Relaxed structures: Pm-3m LaMg(111) on P63/mmc Ru(10-11)

2 cells of LaMg(111) on 4 of Ru(10-11), with [10-1] along [1-210]; the film is strained by +0.2% and −3.7% in the plane and +0.8% along its normal. The learned potential PET-MAD placed the film on the substrate, for up to three pairs of terminations. DFT then relaxed up to 6 Å on each side of the interface, with the rest of the substrate held and the rest of the film rigid, and the same atoms of each slab alone.

The interface (12 La, 12 Mg and 48 Ru atoms), relaxed in r2SCAN+rVV10:
72
Lattice="-5.3983 0 0 0 -9.7305 0 0 0 38.4" pbc="T T F"
Ru -2.7 -5.038 7.224
Ru -0.001 -5.038 7.224
Ru -4.05 -0.173 7.224
Ru -1.351 -0.173 7.224
Ru -4.049 -7.259 7.508
Ru -1.35 -7.259 7.508
Ru -2.699 -2.393 7.508
Ru 0 -2.393 7.508
Ru -2.701 -8.813 9.18
Ru -0.002 -8.813 9.18
Ru -4.051 -3.947 9.18
Ru -1.352 -3.947 9.18
Ru -2.7 -6.187 9.484
Ru 0 -6.187 9.484
Ru -4.049 -1.321 9.484
Ru -1.35 -1.321 9.484
Ru -4.049 -7.674 11.233
Ru -1.35 -7.674 11.233
Ru -2.7 -2.808 11.233
Ru -0.001 -2.808 11.233
Ru -4.049 -5.054 11.57
Ru -1.35 -5.054 11.57
Ru -2.7 -0.189 11.57
Ru 0 -0.189 11.57
Ru -2.699 -6.542 13.269
Ru -0.003 -6.548 13.261
Ru -4.047 -1.683 13.261
Ru -1.351 -1.677 13.269
Ru -4.048 -8.778 13.61
Ru -1.347 -8.79 13.612
Ru -2.703 -3.924 13.612
Ru -0.001 -3.912 13.61
Ru -4.068 -5.397 15.318
Ru -1.336 -5.413 15.306
Ru -5.38 -0.532 15.318
Ru -2.713 -0.548 15.306
Ru -2.712 -7.62 15.684
Ru -0.003 -7.628 15.665
Ru -4.047 -2.763 15.665
Ru -1.336 -2.755 15.684
Ru -1.376 -9.167 17.261
Ru -2.673 -4.301 17.261
Ru -4.007 -9.179 17.363
Ru -0.041 -4.313 17.362
Ru -4.107 -6.564 17.659
Ru -1.379 -6.539 17.741
Ru -5.34 -1.699 17.659
Ru -2.669 -1.675 17.741
La -0.366 -9.38 19.548
La -3.682 -4.519 19.548
Mg -3.034 -7.799 19.706
Mg -1.012 -2.936 19.706
La -0.551 -6.191 20.99
La -3.495 -1.324 20.982
Mg -0.761 -9.429 22.662
Mg -3.283 -4.562 22.661
La -3.404 -7.739 23.421
La -0.639 -2.873 23.421
Mg -0.672 -6.071 24.71
Mg -3.372 -1.206 24.71
La -0.672 -9.315 25.863
La -3.372 -4.449 25.863
Mg -3.371 -7.655 26.959
Mg -0.672 -2.79 26.959
La -0.675 -5.999 28.11
La -3.375 -1.134 28.11
Mg -0.674 -9.219 29.461
Mg -3.373 -4.354 29.461
La -3.372 -7.545 30.347
La -0.673 -2.679 30.347
Mg -0.671 -5.859 31.279
Mg -3.37 -0.993 31.279

The strained slab of Pm-3m LaMg(111) alone (12 La and 12 Mg atoms), relaxed in r2SCAN+rVV10:
24
Lattice="-5.3983 0 0 0 -9.7305 0 0 0 25.6" pbc="T T F"
La -0.668 -9.578 6.712
La -3.367 -4.726 6.713
Mg -3.367 -7.922 7.799
Mg -0.668 -3.054 7.788
La -0.67 -6.201 8.903
La -3.369 -1.341 8.907
Mg -0.671 -9.403 10.048
Mg -3.37 -4.541 10.05
La -3.371 -7.739 11.161
La -0.672 -2.871 11.157
Mg -0.673 -6.082 12.332
Mg -3.372 -1.216 12.332
La -0.673 -9.325 13.485
La -3.372 -4.46 13.485
Mg -3.372 -7.666 14.581
Mg -0.673 -2.8 14.581
La -0.676 -6.01 15.732
La -3.375 -1.144 15.732
Mg -0.675 -9.23 17.082
Mg -3.374 -4.365 17.082
La -3.373 -7.555 17.969
La -0.674 -2.69 17.969
Mg -0.672 -5.869 18.901
Mg -3.371 -1.004 18.901

The interface (12 La, 12 Mg and 48 Ru atoms), relaxed in r2SCAN+rVV10:
72
Lattice="-5.3983 0 0 0 -9.7305 0 0 0 38.4" pbc="T T F"
Ru -2.7 -5.038 7.054
Ru -0.001 -5.038 7.054
Ru -4.05 -0.173 7.054
Ru -1.351 -0.173 7.054
Ru -4.049 -7.259 7.338
Ru -1.35 -7.259 7.338
Ru -2.699 -2.393 7.338
Ru 0 -2.393 7.338
Ru -2.701 -8.813 9.01
Ru -0.002 -8.813 9.01
Ru -4.051 -3.947 9.01
Ru -1.352 -3.947 9.01
Ru -2.7 -6.187 9.314
Ru 0 -6.187 9.314
Ru -4.049 -1.321 9.314
Ru -1.35 -1.321 9.314
Ru -4.049 -7.674 11.064
Ru -1.35 -7.674 11.064
Ru -2.7 -2.808 11.064
Ru -0.001 -2.808 11.064
Ru -4.049 -5.054 11.4
Ru -1.35 -5.054 11.4
Ru -2.7 -0.189 11.4
Ru 0 -0.189 11.4
Ru -2.698 -6.543 13.094
Ru -0.001 -6.539 13.089
Ru -4.049 -1.674 13.089
Ru -1.352 -1.678 13.094
Ru -4.048 -8.781 13.447
Ru -1.353 -8.788 13.444
Ru -2.697 -3.923 13.444
Ru -0.002 -3.916 13.447
Ru -4.048 -5.406 15.137
Ru -0.002 -0.541 15.138
Ru -1.353 -5.411 15.157
Ru -2.697 -0.546 15.157
Ru -2.694 -7.628 15.508
Ru -0.02 -7.642 15.498
Ru -4.03 -2.776 15.498
Ru -1.357 -2.763 15.507
Ru -4.055 -9.172 17.116
Ru -1.361 -9.182 17.147
Ru -5.394 -4.306 17.116
Ru -2.69 -4.317 17.147
Ru -4.09 -6.566 17.467
Ru -1.323 -6.506 17.546
Ru -5.359 -1.701 17.468
Ru -2.728 -1.641 17.545
Mg -2.805 -8.068 19.216
Mg -1.246 -3.204 19.217
La -0.16 -9.689 19.665
La -3.892 -4.825 19.666
Mg -1.005 -6.508 21.059
Mg -3.049 -1.643 21.057
La -3.553 -8.226 22.49
La -0.503 -3.36 22.491
Mg -3.255 -5.049 23.358
Mg -0.801 -0.183 23.359
La -0.678 -6.721 24.625
La -3.378 -1.856 24.625
Mg -3.378 -8.343 25.778
Mg -0.678 -3.478 25.778
La -3.378 -5.148 26.858
La -0.679 -0.283 26.858
Mg -0.679 -6.81 28.116
Mg -3.378 -1.945 28.116
La -3.381 -8.464 29.262
La -0.682 -3.599 29.262
Mg -3.382 -5.284 30.225
Mg -0.682 -0.419 30.225
La -0.683 -6.941 31.404
La -3.382 -2.075 31.404

The strained slab of Pm-3m LaMg(111) alone (12 La and 12 Mg atoms), relaxed in r2SCAN+rVV10:
24
Lattice="-5.3983 0 0 0 -9.7305 0 0 0 25.6" pbc="T T F"
Mg -3.35 -8.136 6.628
Mg -0.702 -3.265 6.635
La -3.397 -4.968 7.641
La -0.657 -0.096 7.647
Mg -0.694 -6.627 8.527
Mg -3.36 -1.766 8.518
La -3.387 -8.284 9.889
La -0.669 -3.414 9.891
Mg -3.373 -5.063 10.976
Mg -0.684 -0.195 10.98
La -0.679 -6.721 12.125
La -3.378 -1.855 12.125
Mg -3.378 -8.342 13.279
Mg -0.679 -3.477 13.279
La -3.379 -5.148 14.359
La -0.68 -0.282 14.359
Mg -0.679 -6.809 15.616
Mg -3.378 -1.944 15.616
La -3.381 -8.464 16.762
La -0.682 -3.599 16.762
Mg -3.382 -5.283 17.725
Mg -0.683 -0.418 17.725
La -0.683 -6.94 18.904
La -3.382 -2.075 18.904
